Relaxed structures: amorphous Si82N18 at 2.454 g/cm³

A learned potential made each cell by melting and quenching, and DFT then relaxed it at 0 K.

A cell of the glass, at a fixed density (18 N and 82 Si atoms), relaxed in r2SCAN+rVV10:
100
Lattice="12.0022 0 0 0 12.0022 0 0 0 12.0022" pbc="T T T"
Si 10.986 5.519 0.18
Si 5.201 0.639 0.304
Si 11.309 1.758 0.378
N 10.054 10.486 0.485
Si 9.735 7.478 0.691
Si 11.279 9.223 0.685
N 8.459 0.716 1.226
Si 10.069 0.02 1.264
Si 6.209 8.122 1.324
Si 7.072 4.714 1.839
Si 2.732 10.342 1.982
Si 2.762 2.377 2.098
Si 0.515 2.806 2.055
Si 3.097 6.223 2.138
Si 9.146 3.715 2.181
Si 11.252 4.782 2.379
Si 5.444 11.839 2.458
Si 4.197 8.468 2.561
Si 0.721 9.362 2.612
Si 8.593 1.539 2.806
Si 6.497 9.791 2.801
Si 7.14 6.725 2.994
Si 9.371 7.442 3.062
Si 3.307 0.249 3.213
Si 5.762 3.448 3.345
Si 3.53 4.15 3.406
Si 10.482 0.288 3.523
Si 1.517 7.348 3.511
Si 6.517 1.266 3.802
Si 11.985 1.911 4.118
Si 11.384 6.444 4.059
Si 8.481 9.348 4.143
Si 3.591 8.022 4.766
Si 11.993 9.592 4.892
Si 6.279 6.431 5.137
Si 10.017 10.791 5.159
Si 6.527 4.155 5.397
N 4.584 6.771 5.486
Si 3.52 0.099 5.578
Si 10.711 3.261 5.593
Si 2.751 3.497 5.619
Si 1.567 1.447 5.849
Si 5.945 0.411 5.924
Si 11.459 5.397 6.151
Si 8.251 8.452 6.274
Si 3.589 9.837 6.29
Si 8.498 3.427 6.353
N 7.281 7.057 6.401
Si 1.337 9.456 6.809
Si 4.733 3.758 6.856
Si 9.765 0.07 7.104
Si 7.781 1.386 7.085
Si 11.525 1.686 7.114
Si 1.55 4.861 7.082
Si 4.267 6.03 7.069
N 2.588 6.248 7.386
N 9.612 8.05 7.366
N 7.689 9.664 7.438
N 4.833 9.594 7.526
Si 6.257 10.629 7.496
Si 10.241 6.462 7.849
Si 7.016 6.495 8.065
Si 1.89 7.592 8.187
Si 8.512 4.675 8.34
N 5.294 6.796 8.277
Si 8.679 8.835 8.625
Si 4.806 8.384 8.808
Si 0.61 10.444 8.805
Si 4.817 2.878 9.038
N 6.227 11.543 9.011
Si 6.662 1.268 9.086
Si 11.083 2.653 9.138
Si 10.434 11.153 9.138
Si 1.152 3.674 9.194
N 3.137 8.233 9.23
N 7.822 7.488 9.275
Si 11.985 7.001 9.406
Si 2.77 2.054 9.837
N 9.439 9.846 9.77
Si 1.864 11.918 10.092
N 5.827 8.88 10.159
Si 11.693 0.772 10.351
Si 8.14 3.49 10.439
N 7.66 1.754 10.472
Si 6.027 10.582 10.471
Si 0.425 8.909 10.641
Si 0.889 5.377 10.803
Si 7.052 7.607 10.848
Si 2.699 8.378 10.922
Si 4.592 4.445 10.972
Si 8.828 9.94 11.395
N 7.473 10.971 11.371
N 4.73 11.204 11.4
Si 6.721 5.186 11.524
Si 3.129 10.583 11.633
Si 2.933 6.098 11.742
N 8.416 8.29 11.798
Si 7.441 0.666 11.853
Si 9.867 3.508 11.938
Si 3.749 2.461 11.982

A cell of the glass, at a fixed density (18 N and 82 Si atoms), relaxed in r2SCAN+rVV10:
100
Lattice="12.0022 0 0 0 12.0022 0 0 0 12.0022" pbc="T T T"
Si 4.989 0.49 0.024
Si 6.11 9.353 0.091
Si 11.546 5.612 0.231
Si 7.461 7.359 0.151
Si 3.801 8.84 0.316
Si 9.666 4.156 0.373
Si 3.279 2.947 0.574
Si 9.013 1.653 0.845
Si 6.666 2.822 0.973
Si 0.629 7.796 1.121
Si 3.391 5.231 1.215
Si 0.554 0.315 1.682
Si 10.71 10.712 1.735
Si 1.213 5.656 2.106
Si 8.74 7.433 2.246
Si 6.811 10.435 2.161
Si 8.674 11.795 2.252
Si 4.343 0.118 2.412
Si 10.936 1.975 2.439
Si 10.845 8.516 2.494
Si 2.994 8.787 2.501
Si 9.11 5.097 2.574
Si 3.59 2.302 2.776
Si 11.375 4.32 2.919
Si 2.264 11.02 2.89
Si 5.816 2.84 3.189
N 5.832 11.572 3.161
Si 4.954 5.671 3.344
Si 7.188 8.674 3.646
Si 4.932 7.987 3.731
Si 1.852 7.196 3.832
N 8.362 0.433 3.886
Si 7.07 4.659 3.883
Si 9.85 1.211 4.426
Si 6.722 0.342 4.486
Si 11.998 8.4 4.529
Si 2.29 2.97 4.598
N 6.027 1.907 4.69
Si 1.126 10.439 4.921
Si 0.131 3.866 5.022
Si 3.826 4.671 5.262
N 7.186 4.256 5.627
Si 11.216 11.709 5.59
Si 6.858 9.71 5.88
Si 10.207 2.973 5.98
Si 2.724 6.564 5.953
Si 4.763 8.606 5.99
N 6.66 11.465 5.993
Si 6.076 2.956 6.106
Si 2.497 1.692 6.521
Si 0.736 5.556 6.483
N 4.632 3.813 6.633
Si 8.564 4.607 6.638
Si 11.499 7.472 6.649
Si 2.856 9.92 6.651
Si 0.557 0.71 7.188
N 6.583 1.883 7.346
Si 9.297 6.937 7.365
Si 6.035 0.201 7.474
Si 8.394 9.112 7.535
Si 10.009 10.877 7.479
Si 3.683 11.98 7.527
Si 4.273 7.133 7.812
Si 3.386 3.37 7.885
Si 1.155 8.698 7.901
Si 11.074 2.196 8.014
N 8.223 4.036 8.287
Si 0.164 10.763 8.443
Si 7.703 2.381 8.567
Si 1.496 4.933 8.561
Si 9.423 0.819 8.734
Si 4.126 9.171 9.03
N 9.145 6.586 9.11
N 6.525 11.522 9.057
N 7.805 9.001 9.208
Si 11.464 4.008 9.345
N 4.018 2.59 9.354
Si 9.226 4.894 9.474
Si 1.518 7.084 9.63
Si 6.341 9.85 9.634
Si 3.075 1.076 9.658
Si 4.956 6.173 9.813
N 6.811 2.15 10.041
Si 8.745 7.902 10.201
Si 5.356 3.017 10.344
N 5.754 4.708 10.428
Si 6.92 0.447 10.517
N 10.266 8.634 10.743
Si 0.606 11.153 10.657
Si 2.927 10.407 10.815
N 3.769 11.991 10.886
Si 9.22 0.177 10.966
Si 11.649 7.543 10.971
N 8.599 4.59 11.056
Si 3.289 6.805 11.309
Si 10.562 10.255 11.44
Si 1.224 1.377 11.484
Si 11.784 3.339 11.511
Si 7 4.957 11.673
N 4.981 2.355 11.981

A cell of the glass, at a fixed density (18 N and 82 Si atoms), relaxed in r2SCAN+rVV10:
100
Lattice="12.0022 0 0 0 12.0022 0 0 0 12.0022" pbc="T T T"
Si 5.836 2.861 0.138
Si 9.781 3.865 0.063
Si 8.567 7.299 0.308
Si 0.043 4.307 0.533
Si 5.925 10.01 0.454
Si 4.313 1.226 1.07
Si 1.155 8.755 1.052
Si 1.018 11.458 1.309
Si 8.424 0.965 1.499
Si 7.917 10.71 1.548
Si 3.6 4.835 2.078
Si 6.948 2.87 2.242
Si 4.476 9.224 2.193
Si 8.989 4.003 2.257
Si 1.317 4.26 2.474
Si 8.512 6.38 2.514
Si 4.27 6.939 2.704
Si 2.635 10.524 2.832
Si 11.798 0.65 2.981
Si 0.183 8.045 3.082
Si 9.741 1.837 3.241
Si 3.492 0.735 3.304
Si 1.513 2.145 3.436
Si 5.356 4.026 3.565
Si 6.419 6.629 3.679
Si 7.443 10.906 3.843
Si 0.767 5.955 3.948
Si 9.983 7.669 3.878
Si 7.179 1.277 4.234
Si 5.625 9.532 4.207
Si 1.348 9.509 4.548
N 6.224 5.166 4.625
Si 2.966 6.296 4.61
N 4.521 3.12 4.75
N 6.428 7.999 4.726
Si 8.944 9.498 4.959
Si 4.952 1.45 5.068
Si 0.207 11.525 5.058
Si 10.894 6.032 5.422
Si 1.009 2.39 5.689
Si 3.534 4.212 5.668
Si 8.09 2.534 6.003
Si 10.013 3.809 5.988
Si 2.692 8.151 5.953
N 1.019 0.673 6.088
Si 10.239 10.999 6.117
Si 4.439 9.624 6.22
N 11.568 3.09 6.318
N 2.315 3.28 6.442
Si 6.221 5.011 6.372
Si 6.872 7.983 6.38
N 8.413 8.72 6.487
N 4.589 4.811 6.908
N 7.199 3.726 7.013
N 6.775 6.46 7.143
Si 8.997 0.627 7.218
N 5.769 9.015 7.189
Si 4.696 1.251 7.469
Si 11.964 6.124 7.597
Si 3.548 11.254 7.574
Si 1.459 0.149 7.675
Si 9.346 9.503 7.707
N 9.735 3.973 7.808
Si 11.477 3.849 7.947
Si 2.117 7.042 7.895
Si 2.902 2.667 7.971
Si 3.85 5.438 8.325
N 1.664 1.629 8.545
Si 8.146 3.984 8.486
N 0.183 11.324 8.488
Si 6.128 9.451 8.81
Si 7.709 11.303 8.784
Si 10.798 0.379 8.873
Si 6.663 6.536 8.887
N 3.12 4.018 9.01
Si 5.955 0.781 9.415
Si 0.209 2.191 9.363
N 7.884 5.446 9.429
N 5.02 6.163 9.361
Si 4.014 10.146 9.545
N 6.903 8.103 9.604
Si 2.217 8.675 9.572
Si 0.276 9.961 9.562
Si 11.059 6.558 9.683
Si 10.311 8.737 9.666
Si 7.277 2.472 10.226
Si 9.333 11.498 10.474
Si 2.419 4.137 10.585
Si 9.137 5.679 10.665
Si 0.885 5.927 11.066
Si 4.7 6.557 11.083
Si 4.651 11.658 11.2
Si 9.085 1.691 11.429
Si 1.03 2.506 11.445
Si 6.547 8.003 11.373
Si 2.501 7.546 11.559
Si 11.773 10.134 11.848
Si 2.411 0.71 11.875
Si 9.518 9.568 11.905
Si 4.278 4.494 11.966

A cell of the glass, at a fixed density (18 N and 82 Si atoms), relaxed in r2SCAN+rVV10:
100
Lattice="12.0022 0 0 0 12.0022 0 0 0 12.0022" pbc="T T T"
Si 4.019 7.298 0.008
Si 6.195 10.604 0.03
Si 11.614 4.922 0.069
Si 2.639 9.203 0.224
Si 2.255 0.359 0.252
N 10.575 10.206 0.527
N 7.783 10.003 0.601
Si 9.693 1.487 0.768
Si 11.832 11.369 0.817
Si 11.078 8.547 0.881
Si 2.643 2.466 1.027
Si 6.27 7.312 0.955
Si 10.005 6.354 1.073
Si 3.595 5.46 1.38
N 11.119 0.789 1.503
Si 1.052 3.994 1.697
Si 1.804 10.733 1.924
Si 7.199 9.212 2.035
N 8.726 1.994 2.144
Si 6.987 2.366 2.152
N 2.109 5.254 2.309
Si 5.256 10.547 2.273
Si 5.367 6.143 2.685
Si 11.712 1.462 3.013
N 0.359 3.122 3.027
Si 9.164 5.221 3.071
Si 11.547 8.598 3.134
Si 5.473 0.797 3.195
Si 3.377 1.959 3.206
Si 6.941 4.511 3.238
Si 1.701 0.317 3.726
Si 9.544 2.206 3.693
Si 4.16 8.964 3.722
N 9.97 3.935 3.941
Si 1.923 5.978 3.888
N 4.856 7.333 3.901
Si 1.819 8.344 3.879
Si 9.728 7.271 4.046
Si 8.281 9.063 4.154
Si 11.661 3.961 4.36
N 0.342 5.541 4.491
Si 10.374 9.986 4.683
N 3.225 5.334 4.924
Si 3.259 3.556 5.056
Si 4.417 6.521 5.404
Si 6.028 0.616 5.481
Si 8.329 1.304 5.508
Si 6.714 4.41 5.534
Si 11.445 6.726 5.468
Si 0.411 8.865 5.73
N 11.886 3.108 5.868
Si 5.194 2.771 6.039
Si 4.566 9.447 5.983
Si 1.734 0.342 6.083
N 5.886 5.881 6.085
Si 6.95 9.206 6.111
Si 9.803 11.612 6.256
Si 1.54 2.681 6.405
N 3.826 7.804 6.45
Si 8.471 3.268 6.761
Si 6.799 7.073 7.006
Si 3.701 11.41 7.019
Si 10.746 3.594 7.129
Si 11.803 11.807 7.43
Si 10.806 5.852 7.493
Si 8.325 10.433 7.664
Si 2.744 7.707 7.863
Si 8.571 6.101 8.107
Si 5.264 3.23 8.337
Si 2.309 9.977 8.315
Si 5.02 0.869 8.488
Si 0.535 6.937 8.582
Si 7.492 4.004 8.735
N 0.602 10.6 8.69
N 11.438 0.82 8.852
Si 1.714 2.803 8.854
Si 6.846 11.618 9.036
Si 11.325 2.565 9.14
Si 5.986 7.571 9.158
N 2.085 1.14 9.412
Si 11.723 9.075 9.369
Si 3.546 4.218 9.634
Si 9.373 9.51 9.604
Si 3.879 6.594 9.715
Si 0.725 0.128 9.752
Si 8.222 7.473 9.912
Si 5.627 9.761 9.907
Si 3.534 0.565 10.273
Si 3.407 10.254 10.294
Si 1.188 6.017 10.67
Si 8.048 4.053 10.986
Si 7.18 0.61 11.166
Si 10.254 3.2 11.22
Si 0.721 8.195 11.341
N 0.713 11.91 11.413
Si 9.115 10.627 11.74
N 8.851 0.356 11.752
Si 8.037 6.262 11.839
Si 6.394 2.713 11.927
Si 4.205 3.673 11.853

A cell of the glass, at a fixed density (18 N and 82 Si atoms), relaxed in r2SCAN+rVV10:
100
Lattice="12.0022 0 0 0 12.0022 0 0 0 12.0022" pbc="T T T"
Si 1.998 2.916 0.149
Si 1.581 6.803 0.226
Si 7.039 5.577 0.345
N 3.021 5.865 0.519
N 4.94 7.851 0.543
Si 4.173 9.459 0.463
Si 7.648 2.432 0.699
Si 1.88 0.676 0.794
N 7.908 4.159 0.833
N 0.259 5.839 0.785
Si 1.797 9.091 0.843
Si 4.084 2.911 1.286
N 9.641 6.188 1.343
Si 6.612 11.066 1.41
Si 0.569 4.219 1.512
Si 9.594 9.932 1.645
N 4.947 10.452 1.727
Si 10.644 2.969 1.766
N 6.507 6.067 1.92
Si 9.108 4.686 2.005
N 7.865 9.959 1.979
Si 3.455 5.063 2.087
Si 5.401 7.318 2.137
Si 9.918 7.604 2.345
Si 6.92 1.11 2.539
N 4.165 6.399 2.971
Si 1.947 0.007 3.079
Si 1.801 9.66 3.077
Si 4.811 1.881 3.259
N 5.92 8.526 3.279
Si 4.748 9.782 3.33
N 8.425 5.066 3.539
Si 6.671 5.211 3.474
N 8.651 7.818 3.536
Si 7.534 9.099 3.467
N 3.293 8.937 3.636
Si 1.718 4.243 3.67
Si 10.583 10.845 3.689
Si 10.355 2.439 4.045
Si 11.49 7.083 3.998
Si 11.922 0.647 4.269
Si 3.509 7.331 4.302
Si 8.047 1.916 4.398
Si 3.818 0.202 4.525
Si 0.045 9.24 4.477
Si 6.056 3.293 4.569
Si 8.406 6.458 4.597
N 5.006 10.876 4.619
Si 1.495 6.258 4.802
N 6.681 6.29 4.923
N 7.619 10.065 4.924
Si 9.114 10.826 5.474
Si 5.29 6.892 5.845
Si 10.286 6.211 5.919
Si 6.185 10.469 5.852
Si 1.011 3.32 5.973
Si 10.679 3.847 5.993
Si 8.403 0.874 6.408
Si 0.706 1.043 6.484
Si 2.949 0.375 6.683
Si 0.589 9.173 6.746
Si 5.529 3.65 6.861
Si 0.423 6.777 6.859
Si 10.365 9.755 7.211
Si 5.92 8.618 7.31
Si 6.524 0.111 7.509
Si 4.096 5.5 7.498
Si 9.253 2.612 7.726
Si 4.672 1.615 7.786
Si 2.359 10.355 7.791
Si 2.272 4.025 7.888
Si 9.529 7.675 7.969
Si 7.298 3.909 8.358
Si 11.722 0.687 8.705
Si 4.164 9.198 8.69
Si 0.562 5.359 8.783
Si 8.735 5.629 9.016
Si 7.605 8.639 9.041
Si 7.708 11.023 9.282
Si 10.105 10.954 9.301
Si 3.572 7.061 9.381
Si 3.565 2.723 9.629
Si 1.464 11.518 9.642
Si 10.442 2.319 9.779
Si 10.948 8.195 9.797
Si 1.259 7.207 9.945
Si 10.659 4.634 9.993
Si 5.613 3.871 10.195
Si 4.555 10.646 10.506
Si 3.226 0.58 10.772
Si 8.265 7.079 10.818
N 10.09 7.46 11.13
Si 6.489 11.761 11.149
N 5.642 5.278 11.321
Si 4.361 6.472 11.544
Si 5.69 2.008 11.608
Si 0.71 10.893 11.774
Si 10.377 11.189 11.772
Si 9.742 1.542 11.974
Si 10.713 6.035 11.985

A cell of the glass, at a fixed density (18 N and 82 Si atoms), relaxed in r2SCAN+rVV10:
100
Lattice="12.0022 0 0 0 12.0022 0 0 0 12.0022" pbc="T T T"
Si 1.588 11.09 0.117
Si 9.814 2.296 0.328
N 2.217 0.757 0.362
Si 5.81 2.865 0.363
Si 3.188 4.35 0.476
Si 8.332 5.715 0.642
Si 7.559 7.872 0.632
Si 7.377 11.633 0.699
Si 10.846 0.297 1.001
Si 11.225 4.023 1.178
N 4.44 3.383 1.304
Si 5.373 7.19 1.274
Si 4.588 9.34 1.311
Si 7.681 1.862 1.39
N 1.243 10.254 1.632
Si 1.375 4.57 1.911
Si 0.268 8.783 1.912
Si 2.351 1.207 2.082
Si 9.316 10.832 2.076
Si 6.138 10.716 2.466
Si 7.753 9 2.636
N 3.564 9.103 2.691
Si 1.313 6.775 2.776
Si 2.439 10.355 2.845
N 3.249 11.865 2.757
Si 0.175 0.881 2.874
Si 3.912 2.814 2.885
N 4.89 6.647 2.916
Si 8.039 5.135 2.952
N 7.745 1.738 3.197
Si 10.207 4.319 3.27
Si 3.478 7.591 3.47
Si 8.084 0.07 3.602
N 6.586 4.284 3.583
Si 10.813 9.585 3.577
Si 4.621 0.041 3.791
N 5.065 1.756 3.76
N 3.841 4.188 3.972
Si 5.194 5.273 3.963
Si 8.075 7.199 4.11
Si 6.578 2.622 4.184
Si 11.594 6.037 4.166
Si 11.114 2.387 4.319
N 1.798 10.116 4.409
Si 0.368 11.13 4.485
Si 10.2 7.743 4.9
Si 0.612 4.128 5.002
N 3.541 8.056 5.143
N 4.161 11.307 5.338
Si 2.869 4.381 5.438
Si 3.122 9.78 5.467
N 5.258 5.92 5.608
N 6.874 2.644 5.938
Si 8.297 11.651 5.908
Si 6.82 6.605 6.001
Si 10.218 1.027 6.162
Si 3.698 6.603 6.162
Si 0.288 0.011 6.607
Si 4.329 0.438 6.745
Si 6.619 1.04 6.77
N 7.897 5.438 6.825
Si 3.365 2.671 7.049
Si 7.796 3.711 7.038
Si 10.009 8.23 7.145
N 2.859 9.732 7.139
Si 11.996 3.879 7.209
Si 6.429 8.531 7.247
Si 9.93 2.864 7.514
Si 8.339 9.918 7.467
Si 1.152 1.926 7.632
N 3.394 7.167 7.825
Si 4.147 8.814 7.949
Si 1.504 10.51 7.987
Si 8.912 6.275 8.105
Si 11.985 8.687 8.422
Si 1.816 7.076 8.735
Si 4.388 3.766 8.969
Si 3.227 11.955 8.991
Si 6.953 0.88 9.128
Si 0.811 4.987 9.099
Si 7.107 7.353 9.16
Si 7.587 3.084 9.389
Si 0.058 1.342 9.748
Si 10.508 5.109 9.712
Si 4.663 10.254 9.77
Si 10.087 2.768 9.938
Si 5.463 5.769 9.889
Si 5.206 1.964 10.211
Si 2.463 3.7 10.329
Si 10.668 9.197 10.394
Si 6.921 10.912 10.434
Si 8.183 8.934 10.569
Si 2.195 1.427 10.729
Si 11.577 11.331 10.932
Si 2.11 7.653 11.016
Si 6.934 4.511 11.181
Si 3.251 9.669 11.441
Si 3.988 6.332 11.645
Si 10.54 5.842 11.915
Si 11.821 7.804 11.881
